Relaxed structures: Zn2GeTe4

In Zn2GeTe4, every Ge atom was replaced by Ti, Sn or Pb. Each began in the structure of Zn2GeTe4, and the atoms and the lattice relaxed within its symmetry.

Zn2GeTe4 (I-42m), relaxed in PBEsol (VASP):
{"group": "I-42m", "cell": {"a": 6.003, "c": 11.548}, "sites": [["Ge", "2a", 0, 0, 0], ["Te", "8i", 0.2352, 0.2352, 0.6163], ["Zn", "4d", 0, 0.5, 0.25]]}

Zn2GeTe4 (I-42m), relaxed in PBE0 (VASP):
{"group": "I-42m", "cell": {"a": 6.151, "c": 11.538}, "sites": [["Ge", "2a", 0, 0, 0], ["Te", "8i", 0.2449, 0.2449, 0.617], ["Zn", "4d", 0, 0.5, 0.25]]}

Zn2GeTe4 (I-42m), relaxed in LDA (SIESTA):
{"group": "I-42m", "cell": {"a": 5.931, "c": 11.613}, "sites": [["Ge", "2a", 0, 0, 0], ["Te", "8i", 0.229, 0.229, 0.6153], ["Zn", "4d", 0, 0.5, 0.25]]}

Zn2TiTe4 (I-42m), relaxed in PBEsol (VASP):
{"group": "I-42m", "cell": {"a": 5.994, "c": 11.695}, "sites": [["Te", "8i", 0.2368, 0.2368, 0.616], ["Ti", "2a", 0, 0, 0], ["Zn", "4d", 0, 0.5, 0.25]]}

Zn2TiTe4 (I-42m), relaxed in LDA (SIESTA):
{"group": "I-42m", "cell": {"a": 5.954, "c": 11.529}, "sites": [["Te", "8i", 0.2325, 0.2325, 0.6133], ["Ti", "2a", 0, 0, 0], ["Zn", "4d", 0, 0.5, 0.25]]}

Zn2SnTe4 (I-42m), relaxed in PBEsol (VASP):
{"group": "I-42m", "cell": {"a": 5.998, "c": 12.05}, "sites": [["Sn", "2a", 0, 0, 0], ["Te", "8i", 0.2199, 0.2199, 0.6216], ["Zn", "4d", 0, 0.5, 0.25]]}

Zn2SnTe4 (I-42m), relaxed in PBE0 (VASP):
{"group": "I-42m", "cell": {"a": 6.139, "c": 12.089}, "sites": [["Sn", "2a", 0, 0, 0], ["Te", "8i", 0.2306, 0.2306, 0.6224], ["Zn", "4d", 0, 0.5, 0.25]]}

Zn2SnTe4 (I-42m), relaxed in LDA (SIESTA):
{"group": "I-42m", "cell": {"a": 5.947, "c": 11.991}, "sites": [["Sn", "2a", 0, 0, 0], ["Te", "8i", 0.2145, 0.2145, 0.6202], ["Zn", "4d", 0, 0.5, 0.25]]}

Zn2PbTe4 (I-42m), relaxed in PBEsol (VASP):
{"group": "I-42m", "cell": {"a": 5.881, "c": 12.513}, "sites": [["Pb", "2a", 0, 0, 0], ["Te", "8i", 0.1965, 0.1965, 0.6257], ["Zn", "4d", 0, 0.5, 0.25]]}

Zn2PbTe4 (I-42m), relaxed in LDA (SIESTA):
{"group": "I-42m", "cell": {"a": 5.879, "c": 12.345}, "sites": [["Pb", "2a", 0, 0, 0], ["Te", "8i", 0.1952, 0.1952, 0.6245], ["Zn", "4d", 0, 0.5, 0.25]]}

Zn2PbTe4 (I-42m), held on the lattice of Zn2GeTe4, relaxed in r2SCAN (VASP):
{"group": "I-42m", "cell": {"a": 6.12, "c": 11.593}, "sites": [["Pb", "2a", 0, 0, 0], ["Te", "8i", 0.2109, 0.2109, 0.6242], ["Zn", "4d", 0, 0.5, 0.25]]}

Zn2PbTe4 (I-42m), held on the lattice of Zn2GeTe4, relaxed in PBEsol (VASP):
{"group": "I-42m", "cell": {"a": 6.003, "c": 11.547}, "sites": [["Pb", "2a", 0, 0, 0], ["Te", "8i", 0.1956, 0.1956, 0.6228], ["Zn", "4d", 0, 0.5, 0.25]]}

Zn2PbTe4 (I-42m), held on the lattice of Zn2GeTe4, relaxed in LDA (SIESTA):
{"group": "I-42m", "cell": {"a": 5.931, "c": 11.615}, "sites": [["Pb", "2a", 0, 0, 0], ["Te", "8i", 0.1934, 0.1934, 0.6224], ["Zn", "4d", 0, 0.5, 0.25]]}
